Relaxed surfaces of Pt3Bi4Te2 (P3)

Miller indices refer to the conventional cell with roughly a = 9.4 Å, c = 11.6 Å. A slab's termination, or an adsorbate's site, needn't be the most stable one. Unless it was free, the lattice is the bulk crystal's, which may come from another functional.

A (10-11) slab with CO added as an adsorbate (Bi32COPt24Te16), relaxed in RPBE with the first 54 atoms held:
74
Lattice="9.6744 0 0 4.8372 14.5113 0 0 0 26.5621" pbc="T T F"
Bi 9.872 3.056 6.025
Bi 5.116 8.047 6.005
Bi 6.455 14.248 6.042
Te 6.425 4.58 6.144
Te 11.285 9.413 6.057
Bi 9.898 12.815 6.085
Pt 2.704 7.118 7.015
Pt 7.422 2.201 7.096
Pt 7.391 6.908 7.144
Pt 12.281 11.747 7.103
Pt 7.489 11.839 7.089
Pt 2.588 2.089 7.198
Bi 9.911 5.776 7.603
Bi 8.667 9.371 7.645
Te 5.061 10.641 7.629
Te 5.013 0.967 7.654
Bi 3.802 4.661 7.694
Bi 13.501 14.282 7.713
Bi 12.094 8.485 9.428
Bi 7.254 13.368 9.417
Te 1.169 2.449 9.457
Bi 7.257 3.68 9.494
Te 6.045 7.252 9.462
Bi 10.838 12.075 9.474
Pt 4.861 0.055 10.303
Pt 9.714 4.828 10.345
Pt 4.863 9.628 10.294
Pt 9.674 9.616 10.295
Pt 9.674 0.072 10.387
Pt 4.837 4.901 10.381
Te 7.244 1.188 11.241
Bi 3.644 2.453 11.229
Te 2.408 6.03 11.19
Bi 8.512 7.228 11.206
Bi 7.282 10.847 11.211
Bi 13.381 12.081 11.237
Bi 9.674 13.188 12.821
Te 1.262 0.019 12.895
Bi 9.674 3.623 12.898
Te 6.059 4.823 12.897
Bi 4.837 8.437 12.882
Bi 10.903 9.683 12.857
Pt 7.247 2.44 13.722
Pt 7.25 7.189 13.742
Pt 12.073 7.215 13.705
Pt 2.388 2.4 13.778
Pt 7.193 12.109 13.779
Pt 12.132 12.085 13.813
Bi 8.448 0.036 14.647
Bi 4.837 1.187 14.596
Bi 3.58 4.81 14.625
Te 9.674 6.1 14.65
Te 4.837 10.93 14.645
Bi 8.388 9.661 14.659
Bi 7.452 3.508 16.374
Bi 6.27 7.074 16.42
Bi 12.197 8.245 16.369
Bi 7.446 13.227 16.411
Te 1.45 2.297 16.466
Te 11.113 11.977 16.454
Pt 10.003 4.732 16.933
Pt 4.984 4.595 16.99
Pt 9.984 14.374 17.023
Pt 9.856 9.587 17.056
Pt 4.984 9.703 17.119
Pt 5.014 14.458 17.069
Te 7.48 0.943 18.002
Te 7.567 10.702 18.025
Bi 4.067 2.201 18.059
Bi 2.671 5.681 18.134
Bi 8.97 7.115 18.063
Bi 13.598 12.182 18.175
C 4.741 9.01 18.86
O 4.623 8.593 19.936

A (10-11) slab with CO added as an adsorbate (Bi32COPt24Te16), relaxed in RPBE with the first 54 atoms held:
74
Lattice="9.6744 0 0 4.8372 14.5113 0 0 0 26.5621" pbc="T T F"
Bi 4.105 2.125 6.031
Bi 2.718 5.646 5.977
Bi 9.041 7.026 6.018
Te 7.498 10.472 6.046
Bi 4.073 11.909 5.997
Te 7.506 0.844 6.109
Pt 9.896 9.487 7.034
Pt 5.04 14.327 6.992
Pt 5.02 4.527 7.088
Pt 5.165 9.586 7.129
Pt 10.005 14.287 7.065
Pt 10.048 4.651 7.169
Te 1.471 2.207 7.601
Bi 6.288 7.031 7.574
Te 11.138 11.891 7.608
Bi 7.475 13.108 7.614
Bi 7.491 3.449 7.681
Bi 12.346 8.256 7.668
Bi 8.448 0.036 9.415
Bi 3.58 4.81 9.437
Te 9.674 6.1 9.413
Bi 8.388 9.661 9.403
Te 4.837 10.93 9.417
Bi 4.837 1.187 9.466
Pt 12.132 12.085 10.25
Pt 2.388 2.4 10.284
Pt 7.247 2.44 10.34
Pt 7.25 7.189 10.32
Pt 7.193 12.109 10.283
Pt 12.073 7.215 10.357
Te 1.262 0.019 11.168
Bi 9.674 3.623 11.164
Te 6.059 4.823 11.165
Bi 4.837 8.437 11.18
Bi 10.903 9.683 11.205
Bi 9.674 13.188 11.241
Te 7.244 1.188 12.821
Bi 3.644 2.453 12.833
Bi 13.381 12.081 12.825
Te 2.408 6.03 12.872
Bi 8.512 7.228 12.856
Bi 7.282 10.847 12.851
Pt 9.674 0.072 13.675
Pt 9.714 4.828 13.717
Pt 4.837 4.901 13.681
Pt 4.861 0.055 13.759
Pt 4.863 9.628 13.768
Pt 9.674 9.616 13.767
Te 1.169 2.449 14.605
Bi 7.257 3.68 14.568
Te 6.045 7.252 14.6
Bi 12.094 8.485 14.634
Bi 10.838 12.075 14.588
Bi 7.254 13.368 14.645
Te 4.958 0.967 16.342
Bi 3.791 4.786 16.33
Bi 13.391 14.306 16.299
Bi 8.614 9.405 16.425
Te 5.003 10.664 16.447
Bi 9.846 5.821 16.457
Pt 7.296 2.223 16.958
Pt 7.329 6.953 16.952
Pt 12.215 11.769 16.983
Pt 7.418 11.87 16.995
Pt 2.454 2.265 17.063
Pt 2.648 7.176 17.079
Te 6.348 4.631 17.967
Te 11.213 9.449 18.033
Bi 9.824 12.851 17.983
Bi 6.234 14.167 18.039
Bi 9.591 3.205 18.131
Bi 5.067 8.1 18.104
C 3.066 2.465 18.839
O 3.436 2.57 19.932

A (10-11) slab with CO2H added as an adsorbate (Bi32CHO2Pt24Te16), relaxed in RPBE with the first 54 atoms held:
76
Lattice="9.6744 0 0 4.8372 14.5113 0 0 0 26.5621" pbc="T T F"
Bi 4.105 2.125 6.031
Bi 2.718 5.646 5.977
Bi 9.041 7.026 6.018
Te 7.498 10.472 6.046
Bi 4.073 11.909 5.997
Te 7.506 0.844 6.109
Pt 9.896 9.487 7.034
Pt 5.04 14.327 6.992
Pt 5.02 4.527 7.088
Pt 5.165 9.586 7.129
Pt 10.005 14.287 7.065
Pt 10.048 4.651 7.169
Te 1.471 2.207 7.601
Bi 6.288 7.031 7.574
Te 11.138 11.891 7.608
Bi 7.475 13.108 7.614
Bi 7.491 3.449 7.681
Bi 12.346 8.256 7.668
Bi 8.448 0.036 9.415
Bi 3.58 4.81 9.437
Te 9.674 6.1 9.413
Bi 8.388 9.661 9.403
Te 4.837 10.93 9.417
Bi 4.837 1.187 9.466
Pt 12.132 12.085 10.25
Pt 2.388 2.4 10.284
Pt 7.247 2.44 10.34
Pt 7.25 7.189 10.32
Pt 7.193 12.109 10.283
Pt 12.073 7.215 10.357
Te 1.262 0.019 11.168
Bi 9.674 3.623 11.164
Te 6.059 4.823 11.165
Bi 4.837 8.437 11.18
Bi 10.903 9.683 11.205
Bi 9.674 13.188 11.241
Te 7.244 1.188 12.821
Bi 3.644 2.453 12.833
Bi 13.381 12.081 12.825
Te 2.408 6.03 12.872
Bi 8.512 7.228 12.856
Bi 7.282 10.847 12.851
Pt 9.674 0.072 13.675
Pt 9.714 4.828 13.717
Pt 4.837 4.901 13.681
Pt 4.861 0.055 13.759
Pt 4.863 9.628 13.768
Pt 9.674 9.616 13.767
Te 1.169 2.449 14.605
Bi 7.257 3.68 14.568
Te 6.045 7.252 14.6
Bi 12.094 8.485 14.634
Bi 10.838 12.075 14.588
Bi 7.254 13.368 14.645
Te 4.954 0.992 16.33
Bi 13.424 14.309 16.304
Bi 3.769 4.728 16.355
Bi 8.637 9.408 16.422
Te 5.033 10.666 16.447
Bi 9.875 5.804 16.463
Pt 7.348 2.224 16.942
Pt 7.363 6.948 16.927
Pt 12.238 11.771 16.959
Pt 7.454 11.881 16.988
Pt 2.472 2.221 17.096
Pt 2.674 7.166 17.059
Te 6.376 4.62 17.913
Te 11.243 9.45 18.012
Bi 9.861 12.885 17.964
Bi 6.278 14.199 18.026
Bi 9.685 3.178 18.137
Bi 5.09 8.083 18.074
C 3.222 2.292 19.008
O 3.786 1.388 19.612
O 3.038 3.513 19.633
H 3.448 3.419 20.521

A (10-11) slab with CO2H added as an adsorbate (Bi32CHO2Pt24Te16), relaxed in RPBE with the first 54 atoms held:
76
Lattice="9.6744 0 0 4.8372 14.5113 0 0 0 26.5621" pbc="T T F"
Bi 9.872 3.056 6.025
Bi 5.116 8.047 6.005
Bi 6.455 14.248 6.042
Te 6.425 4.58 6.144
Te 11.285 9.413 6.057
Bi 9.898 12.815 6.085
Pt 2.704 7.118 7.015
Pt 7.422 2.201 7.096
Pt 7.391 6.908 7.144
Pt 12.281 11.747 7.103
Pt 7.489 11.839 7.089
Pt 2.588 2.089 7.198
Bi 9.911 5.776 7.603
Bi 8.667 9.371 7.645
Te 5.061 10.641 7.629
Te 5.013 0.967 7.654
Bi 3.802 4.661 7.694
Bi 13.501 14.282 7.713
Bi 12.094 8.485 9.428
Bi 7.254 13.368 9.417
Te 1.169 2.449 9.457
Bi 7.257 3.68 9.494
Te 6.045 7.252 9.462
Bi 10.838 12.075 9.474
Pt 4.861 0.055 10.303
Pt 9.714 4.828 10.345
Pt 4.863 9.628 10.294
Pt 9.674 9.616 10.295
Pt 9.674 0.072 10.387
Pt 4.837 4.901 10.381
Te 7.244 1.188 11.241
Bi 3.644 2.453 11.229
Te 2.408 6.03 11.19
Bi 8.512 7.228 11.206
Bi 7.282 10.847 11.211
Bi 13.381 12.081 11.237
Bi 9.674 13.188 12.821
Te 1.262 0.019 12.895
Bi 9.674 3.623 12.898
Te 6.059 4.823 12.897
Bi 4.837 8.437 12.882
Bi 10.903 9.683 12.857
Pt 7.247 2.44 13.722
Pt 7.25 7.189 13.742
Pt 12.073 7.215 13.705
Pt 2.388 2.4 13.778
Pt 7.193 12.109 13.779
Pt 12.132 12.085 13.813
Bi 8.448 0.036 14.647
Bi 4.837 1.187 14.596
Bi 3.58 4.81 14.625
Te 9.674 6.1 14.65
Te 4.837 10.93 14.645
Bi 8.388 9.661 14.659
Bi 7.466 3.492 16.368
Bi 6.246 7.085 16.417
Bi 12.251 8.28 16.401
Bi 7.432 13.191 16.418
Te 1.454 2.267 16.465
Te 11.1 11.956 16.454
Pt 10.02 4.703 16.9
Pt 5.002 4.574 16.967
Pt 9.841 9.56 17.044
Pt 9.972 14.35 17.01
Pt 4.993 9.664 17.139
Pt 4.998 14.411 17.067
Te 7.474 0.915 17.98
Bi 4.072 2.184 18.045
Bi 8.967 7.084 18.019
Te 7.507 10.643 18.004
Bi 2.686 5.67 18.093
Bi 13.609 12.087 18.154
C 4.842 8.809 19.01
O 5.548 7.917 19.462
O 3.827 9.327 19.8
H 3.891 8.845 20.653
